Relaxed surfaces of Ni2As (P-62m)

Miller indices refer to the conventional cell with roughly a = 6.1 Å, c = 3.5 Å. A slab's termination, or an adsorbate's site, needn't be the most stable one. Unless it was free, the lattice is the bulk crystal's, which may come from another functional.

A (0001) slab (9 As and 18 Ni atoms), relaxed in r2SCAN with the first 9 atoms held:
27
Lattice="6.0546 0 0 -3.0273 5.2434 0 0 0 22.6537" pbc="T T F"
Ni 1.559 0 10.459
Ni -0.779 1.35 10.459
As 3.027 1.748 10.459
As 0 3.496 10.459
Ni 2.248 3.894 10.459
As 0 0 12.194
Ni 3.619 0 12.194
Ni 1.218 2.109 12.194
Ni -1.81 3.134 12.194
As 3.027 1.748 6.912
As 0 3.496 6.912
Ni 1.596 0 7.182
Ni -0.798 1.383 7.182
Ni 2.229 3.861 7.182
As 0 0 8.736
Ni 3.623 0 8.743
Ni 1.216 2.105 8.743
Ni -1.812 3.138 8.743
Ni 1.541 0 13.887
Ni -0.771 1.335 13.887
Ni 2.257 3.909 13.887
As 3.027 1.748 13.969
As 0 3.496 13.969
Ni 3.746 0 15.317
Ni 1.154 1.999 15.317
Ni -1.873 3.244 15.317
As 0 0 15.847

A (0001) slab with C added as an adsorbate (9 As, 1 C and 18 Ni atoms), relaxed in r2SCAN with the first 18 atoms held:
28
Lattice="6.0546 0 0 -3.0273 5.2434 0 0 0 22.6537" pbc="T T F"
As 0 0 5.556
Ni 3.746 0 6.086
Ni 1.154 1.999 6.086
Ni -1.873 3.244 6.086
As 3.027 1.748 7.435
As 0 3.496 7.435
Ni 1.541 0 7.517
Ni -0.771 1.335 7.517
Ni 2.257 3.909 7.517
As 0 0 9.209
Ni 3.619 0 9.209
Ni 1.218 2.109 9.209
Ni -1.81 3.134 9.209
Ni 1.559 0 10.944
Ni -0.779 1.35 10.944
As 3.027 1.748 10.944
As 0 3.496 10.944
Ni 2.248 3.894 10.944
As 0 0 12.628
Ni 3.63 0 12.706
Ni 1.212 2.099 12.706
Ni -1.815 3.144 12.706
Ni 1.511 0 14.394
Ni -0.755 1.308 14.395
Ni 2.272 3.935 14.394
As 3.028 1.748 14.495
As 0 3.495 14.495
C 0 0 15.346

A (0001) slab with C added as an adsorbate (9 As, 1 C and 18 Ni atoms), relaxed in r2SCAN with the first 18 atoms held:
28
Lattice="6.0546 0 0 -3.0273 5.2434 0 0 0 22.6537" pbc="T T F"
As 0 0 5.556
Ni 3.746 0 6.086
Ni 1.154 1.999 6.086
Ni -1.873 3.244 6.086
As 3.027 1.748 7.435
As 0 3.496 7.435
Ni 1.541 0 7.517
Ni -0.771 1.335 7.517
Ni 2.257 3.909 7.517
As 0 0 9.209
Ni 3.619 0 9.209
Ni 1.218 2.109 9.209
Ni -1.81 3.134 9.209
Ni 1.559 0 10.944
Ni -0.779 1.35 10.944
As 3.027 1.748 10.944
As 0 3.496 10.944
Ni 2.248 3.894 10.944
Ni 3.666 0 12.405
As 0.061 0 12.692
Ni 0.988 2.15 12.82
Ni 4.015 3.094 12.82
Ni 1.758 0 14.183
Ni 4.919 1.26 14.196
Ni 1.892 3.984 14.196
C 3.567 0 14.306
As 2.77 1.985 14.924
As -0.257 3.258 14.924

A (0001) slab (9 As and 18 Ni atoms), relaxed in HSE06+D4 with the first 18 atoms held:
27
Lattice="6.0546 0 0 -3.0273 5.2434 0 0 0 22.6537" pbc="T T F"
As 0 0 5.556
Ni 3.746 0 6.086
Ni 1.154 1.999 6.086
Ni -1.873 3.244 6.086
As 3.027 1.748 7.435
As 0 3.496 7.435
Ni 1.541 0 7.517
Ni -0.771 1.335 7.517
Ni 2.257 3.909 7.517
As 0 0 9.209
Ni 3.619 0 9.209
Ni 1.218 2.109 9.209
Ni -1.81 3.134 9.209
Ni 1.559 0 10.944
Ni -0.779 1.35 10.944
As 3.027 1.748 10.944
As 0 3.496 10.944
Ni 2.248 3.894 10.944
As 0 0 12.615
Ni 3.608 0 12.576
Ni 1.223 2.119 12.576
Ni -1.804 3.124 12.576
Ni 1.599 0 14.125
Ni -0.8 1.385 14.125
Ni 2.228 3.858 14.125
As 3.027 1.748 14.34
As 0 3.496 14.34

A (0001) slab with C added as an adsorbate (9 As, 1 C and 18 Ni atoms), relaxed in HSE06+D4 with the first 18 atoms held:
28
Lattice="6.0546 0 0 -3.0273 5.2434 0 0 0 22.6537" pbc="T T F"
As 0 0 5.556
Ni 3.746 0 6.086
Ni 1.154 1.999 6.086
Ni -1.873 3.244 6.086
As 3.027 1.748 7.435
As 0 3.496 7.435
Ni 1.541 0 7.517
Ni -0.771 1.335 7.517
Ni 2.257 3.909 7.517
As 0 0 9.209
Ni 3.619 0 9.209
Ni 1.218 2.109 9.209
Ni -1.81 3.134 9.209
Ni 1.559 0 10.944
Ni -0.779 1.35 10.944
As 3.027 1.748 10.944
As 0 3.496 10.944
Ni 2.248 3.894 10.944
As 0 0 12.596
Ni 3.584 0 12.641
Ni 1.235 2.139 12.641
Ni -1.792 3.104 12.641
Ni 1.493 0 14.344
Ni -0.746 1.293 14.344
Ni 2.281 3.95 14.344
As 3.028 1.748 14.405
As 0 3.495 14.405
C 0 0 15.301
